Relaxed structures from a DFT study of RuO(dmpd) adsorbed on Ru(10-11)

They can include metastable forms and reference structures, such as a clean host or a free molecule. Learned potentials proposed many of the starting structures, and made any amorphous part.

A slab (C7H11ORu57), relaxed in rev-vdW-DF2 with the first 28 atoms held:
76
Lattice="9.7555 0 0 -4.8777 9.4871 0 0 0 25" pbc="T T F"
Ru 3.493 0 6
Ru 8.371 1.355 6
Ru 3.493 2.711 6
Ru -1.385 4.066 6
Ru 3.493 5.421 6
Ru -1.385 6.777 6
Ru 3.493 8.132 6
Ru 0.866 0 6.343
Ru 5.743 1.355 6.343
Ru 0.866 2.711 6.343
Ru 5.744 4.066 6.343
Ru 0.866 5.421 6.343
Ru 5.744 6.777 6.343
Ru 0.866 8.132 6.343
Ru 7.241 0 8.058
Ru 2.363 1.355 8.058
Ru 7.241 2.711 8.058
Ru 2.363 4.066 8.058
Ru -2.515 5.421 8.058
Ru 2.363 6.777 8.058
Ru -2.515 8.132 8.058
Ru 4.614 0 8.401
Ru -0.264 1.355 8.401
Ru 4.614 2.711 8.401
Ru -0.264 4.066 8.401
Ru 4.614 5.421 8.401
Ru -0.264 6.777 8.401
Ru 4.614 8.132 8.401
Ru 1.223 0.013 10.143
Ru 6.109 1.362 10.144
Ru 1.223 2.718 10.136
Ru 1.232 5.432 10.126
Ru 1.22 8.139 10.141
Ru 6.112 4.071 10.151
Ru 6.101 6.784 10.157
Ru 8.346 0.002 10.475
Ru 3.466 1.362 10.482
Ru 8.347 2.713 10.505
Ru 3.472 4.064 10.477
Ru -1.41 5.42 10.475
Ru 3.487 6.771 10.479
Ru -1.416 8.138 10.481
Ru 5.04 0.007 12.123
Ru 5.026 2.701 12.132
Ru 5.002 5.423 12.128
Ru 0.15 6.767 12.114
Ru 4.999 8.113 12.113
Ru 0.107 1.314 12.239
Ru 0.145 4.09 12.184
Ru 2.368 2.704 12.429
Ru 2.353 5.425 12.416
Ru 2.333 8.095 12.407
Ru 2.37 0.058 12.457
Ru 7.235 4.152 12.501
Ru 7.223 1.297 12.575
Ru -2.491 6.798 12.617
O 8.769 1.009 13.897
Ru -0.985 2.936 14.056
C -2.116 8.322 14.308
H -1.052 8.388 14.561
H -2.676 9.263 14.565
C -1.931 5.963 14.687
H -0.865 6.221 14.666
C -2.807 7.101 14.716
H 5.488 4.238 14.968
H 5.057 8.095 14.955
H 4.94 6.331 15.104
C -2.124 4.604 15.225
C 5.576 7.195 15.329
C 6.283 4.115 15.717
C -0.947 4.031 15.83
H -0.039 4.637 15.916
H 6.331 3.046 15.966
H 5.662 7.291 16.428
H -1.095 3.303 16.639
H 5.997 4.667 16.63

A slab (C7H11ORu57), relaxed in rev-vdW-DF2 with the first 28 atoms held:
76
Lattice="9.7555 0 0 -4.8777 9.4871 0 0 0 25" pbc="T T F"
Ru 3.493 0 6
Ru 8.371 1.355 6
Ru 3.493 2.711 6
Ru -1.385 4.066 6
Ru 3.493 5.421 6
Ru -1.385 6.777 6
Ru 3.493 8.132 6
Ru 0.866 0 6.343
Ru 5.743 1.355 6.343
Ru 0.866 2.711 6.343
Ru 5.744 4.066 6.343
Ru 0.866 5.421 6.343
Ru 5.744 6.777 6.343
Ru 0.866 8.132 6.343
Ru 7.241 0 8.058
Ru 2.363 1.355 8.058
Ru 7.241 2.711 8.058
Ru 2.363 4.066 8.058
Ru -2.515 5.421 8.058
Ru 2.363 6.777 8.058
Ru -2.515 8.132 8.058
Ru 4.614 0 8.401
Ru -0.264 1.355 8.401
Ru 4.614 2.711 8.401
Ru -0.264 4.066 8.401
Ru 4.614 5.421 8.401
Ru -0.264 6.777 8.401
Ru 4.614 8.132 8.401
Ru 1.228 -0.001 10.148
Ru 1.246 2.724 10.144
Ru 6.116 4.074 10.133
Ru 6.092 6.788 10.15
Ru 1.227 8.14 10.13
Ru 6.103 1.358 10.165
Ru 1.212 5.423 10.152
Ru 8.357 0.032 10.505
Ru 3.489 1.355 10.471
Ru -1.383 2.719 10.475
Ru 3.5 4.084 10.466
Ru -1.423 5.43 10.496
Ru 3.46 6.782 10.485
Ru -1.392 8.124 10.473
Ru 0.159 1.354 12.147
Ru 0.115 4.107 12.117
Ru 5.014 5.425 12.136
Ru 0.141 6.782 12.141
Ru 4.985 8.106 12.132
Ru 4.972 0.009 12.174
Ru 4.964 2.711 12.171
Ru 2.346 5.407 12.417
Ru -2.538 6.797 12.423
Ru 2.331 8.12 12.415
Ru 7.277 1.344 12.543
Ru 2.361 2.765 12.492
Ru 7.213 4.09 12.464
Ru -2.525 9.426 12.53
O 1.634 1.4 13.841
Ru 3.745 1.323 14.086
C 7.737 2.644 14.251
H -0.959 2.76 14.507
H 7.146 3.586 14.474
C 7.107 1.405 14.704
H 0.899 8.169 14.934
H 9.075 0.602 15.122
C 5.705 1.495 15.167
H 2.925 8.862 15.195
C 8.031 0.427 15.418
H 5.404 2.529 15.418
C 4.919 0.483 15.798
C 0.38 8.507 15.845
H -0.537 7.909 15.945
C 3.625 0.923 16.197
H 2.885 0.188 16.522
H 7.949 0.563 16.513
H 3.483 1.939 16.586
H 1.027 8.292 16.711

A slab (C7H11ORu57), relaxed in rev-vdW-DF2 with the first 28 atoms held:
76
Lattice="9.7555 0 0 -4.8777 9.4871 0 0 0 25" pbc="T T F"
Ru 3.493 0 6
Ru 8.371 1.355 6
Ru 3.493 2.711 6
Ru -1.385 4.066 6
Ru 3.493 5.421 6
Ru -1.385 6.777 6
Ru 3.493 8.132 6
Ru 0.866 0 6.343
Ru 5.743 1.355 6.343
Ru 0.866 2.711 6.343
Ru 5.744 4.066 6.343
Ru 0.866 5.421 6.343
Ru 5.744 6.777 6.343
Ru 0.866 8.132 6.343
Ru 7.241 0 8.058
Ru 2.363 1.355 8.058
Ru 7.241 2.711 8.058
Ru 2.363 4.066 8.058
Ru -2.515 5.421 8.058
Ru 2.363 6.777 8.058
Ru -2.515 8.132 8.058
Ru 4.614 0 8.401
Ru -0.264 1.355 8.401
Ru 4.614 2.711 8.401
Ru -0.264 4.066 8.401
Ru 4.614 5.421 8.401
Ru -0.264 6.777 8.401
Ru 4.614 8.132 8.401
Ru 1.216 0.018 10.145
Ru 6.112 1.381 10.139
Ru 6.107 4.071 10.128
Ru 6.116 6.783 10.116
Ru 1.236 2.736 10.159
Ru 1.221 5.409 10.161
Ru 1.203 8.135 10.152
Ru 8.348 0.004 10.475
Ru 3.467 1.351 10.48
Ru 8.359 2.712 10.479
Ru 3.483 4.064 10.496
Ru -1.424 5.41 10.504
Ru 3.475 6.782 10.469
Ru -1.419 8.131 10.488
Ru 0.157 1.356 12.127
Ru 4.982 5.47 12.145
Ru 0.138 6.779 12.13
Ru 5 8.146 12.121
Ru 0.152 9.464 12.118
Ru 5.034 2.643 12.223
Ru 0.138 4.067 12.179
Ru 7.262 1.31 12.426
Ru -2.541 6.809 12.422
Ru 2.348 8.133 12.411
Ru -2.551 9.474 12.411
Ru 2.354 5.527 12.5
Ru 2.407 2.713 12.579
Ru 7.241 4.097 12.611
O 3.908 2.253 13.856
Ru 3.995 4.239 14.02
C -1.303 3.847 14.393
H -0.317 4.348 14.482
H -2.937 6.819 14.471
H -1.271 2.81 14.742
C 7.297 4.661 14.748
H -1.21 6.423 14.87
C -2.253 6.124 15.046
H 4.891 6.538 15.207
C 6.14 3.958 15.276
H 6.286 2.875 15.371
C 4.332 5.689 15.598
C 4.968 4.442 15.939
H -2.51 6.365 16.094
H 3.442 5.968 16.168
H 4.506 2.476 16.743
C 4.324 3.537 16.967
H 3.238 3.701 17.022
H 4.742 3.751 17.965

A slab (C7H11ORu57), relaxed in rev-vdW-DF2 with the first 28 atoms held:
76
Lattice="9.7555 0 0 -4.8777 9.4871 0 0 0 25" pbc="T T F"
Ru 3.493 0 6
Ru 8.371 1.355 6
Ru 3.493 2.711 6
Ru -1.385 4.066 6
Ru 3.493 5.421 6
Ru -1.385 6.777 6
Ru 3.493 8.132 6
Ru 0.866 0 6.343
Ru 5.743 1.355 6.343
Ru 0.866 2.711 6.343
Ru 5.744 4.066 6.343
Ru 0.866 5.421 6.343
Ru 5.744 6.777 6.343
Ru 0.866 8.132 6.343
Ru 7.241 0 8.058
Ru 2.363 1.355 8.058
Ru 7.241 2.711 8.058
Ru 2.363 4.066 8.058
Ru -2.515 5.421 8.058
Ru 2.363 6.777 8.058
Ru -2.515 8.132 8.058
Ru 4.614 0 8.401
Ru -0.264 1.355 8.401
Ru 4.614 2.711 8.401
Ru -0.264 4.066 8.401
Ru 4.614 5.421 8.401
Ru -0.264 6.777 8.401
Ru 4.614 8.132 8.401
Ru 6.103 1.36 10.142
Ru 6.112 4.074 10.123
Ru 1.211 5.412 10.148
Ru 6.091 6.801 10.149
Ru 1.249 8.135 10.13
Ru 1.238 0.008 10.172
Ru 1.235 2.709 10.174
Ru 8.347 0.017 10.487
Ru 3.487 1.357 10.483
Ru 8.341 2.722 10.475
Ru 3.485 4.081 10.469
Ru -1.422 5.437 10.485
Ru 3.464 6.774 10.486
Ru -1.394 8.124 10.457
Ru 0.064 1.362 12.146
Ru 0.115 4.084 12.127
Ru 5.02 5.436 12.134
Ru 0.135 6.773 12.12
Ru 5.028 8.13 12.125
Ru 0.127 9.373 12.14
Ru 4.997 2.79 12.162
Ru 7.22 4.118 12.416
Ru 2.339 5.397 12.416
Ru -2.535 6.808 12.419
Ru 2.364 8.086 12.431
Ru 2.332 2.763 12.537
Ru 2.38 0.033 12.571
Ru 7.21 1.35 12.67
Ru 4.147 1.374 13.994
O 2.172 1.401 14.07
H -0.033 1.225 14.304
C 8.684 1.636 14.27
H 2.492 7.983 14.551
C 7.651 0.706 14.692
H -1.102 2.661 14.654
H 4.19 8.567 14.737
C 3.146 8.771 15.019
C 6.417 1.321 15.125
H 0.511 8.083 15.245
H 6.479 2.405 15.254
C 5.261 0.719 15.748
C 4.239 1.64 16.128
H 3.042 8.571 16.1
C 0.222 8.742 16.075
H 4.476 2.699 16.279
H -0.831 8.531 16.308
H 3.356 1.271 16.653
H 0.82 8.475 16.963

A slab (C7H11ORu57), relaxed in rev-vdW-DF2 with the first 28 atoms held:
76
Lattice="9.7555 0 0 -4.8777 9.4871 0 0 0 25" pbc="T T F"
Ru 3.493 0 6
Ru 8.371 1.355 6
Ru 3.493 2.711 6
Ru -1.385 4.066 6
Ru 3.493 5.421 6
Ru -1.385 6.777 6
Ru 3.493 8.132 6
Ru 0.866 0 6.343
Ru 5.743 1.355 6.343
Ru 0.866 2.711 6.343
Ru 5.744 4.066 6.343
Ru 0.866 5.421 6.343
Ru 5.744 6.777 6.343
Ru 0.866 8.132 6.343
Ru 7.241 0 8.058
Ru 2.363 1.355 8.058
Ru 7.241 2.711 8.058
Ru 2.363 4.066 8.058
Ru -2.515 5.421 8.058
Ru 2.363 6.777 8.058
Ru -2.515 8.132 8.058
Ru 4.614 0 8.401
Ru -0.264 1.355 8.401
Ru 4.614 2.711 8.401
Ru -0.264 4.066 8.401
Ru 4.614 5.421 8.401
Ru -0.264 6.777 8.401
Ru 4.614 8.132 8.401
Ru 6.115 1.371 10.134
Ru 1.211 2.71 10.142
Ru 1.23 5.421 10.133
Ru 1.222 8.14 10.129
Ru 1.246 0.009 10.161
Ru 6.087 4.074 10.162
Ru 6.111 6.773 10.165
Ru 8.361 0.005 10.453
Ru 3.495 1.374 10.479
Ru 8.341 2.735 10.474
Ru 3.469 4.064 10.51
Ru -1.401 5.417 10.5
Ru 3.456 6.792 10.485
Ru -1.395 8.118 10.478
Ru 4.975 0.005 12.117
Ru 0.103 1.361 12.129
Ru 0.151 4.077 12.132
Ru 5.006 5.431 12.139
Ru 4.984 8.144 12.118
Ru 5.007 2.698 12.184
Ru 0.092 6.747 12.185
Ru 2.309 2.695 12.415
Ru 7.24 4.093 12.435
Ru 2.404 8.114 12.436
Ru 7.225 1.308 12.512
Ru 2.363 5.44 12.456
Ru -2.568 6.746 12.55
Ru 2.293 0.072 12.553
O -2.649 8.132 14.036
Ru -0.702 8.238 14.034
C 6.172 2.238 14.2
H 5.038 2.313 14.223
C 2.291 7.281 14.384
H 2.222 6.156 14.506
C 6.701 0.919 14.589
H 6.623 3.118 14.693
H 3.283 7.546 14.802
H 8.625 1.801 15.129
C 1.139 7.906 15.118
C 0.878 9.325 15.052
H 8.538 0.048 15.404
C 7.962 0.982 15.448
H 5.128 0.213 15.886
H 0.445 6.083 16.077
C 0.647 7.135 16.334
H 7.679 1.158 16.505
H -0.265 7.57 16.774
H 1.425 7.144 17.121
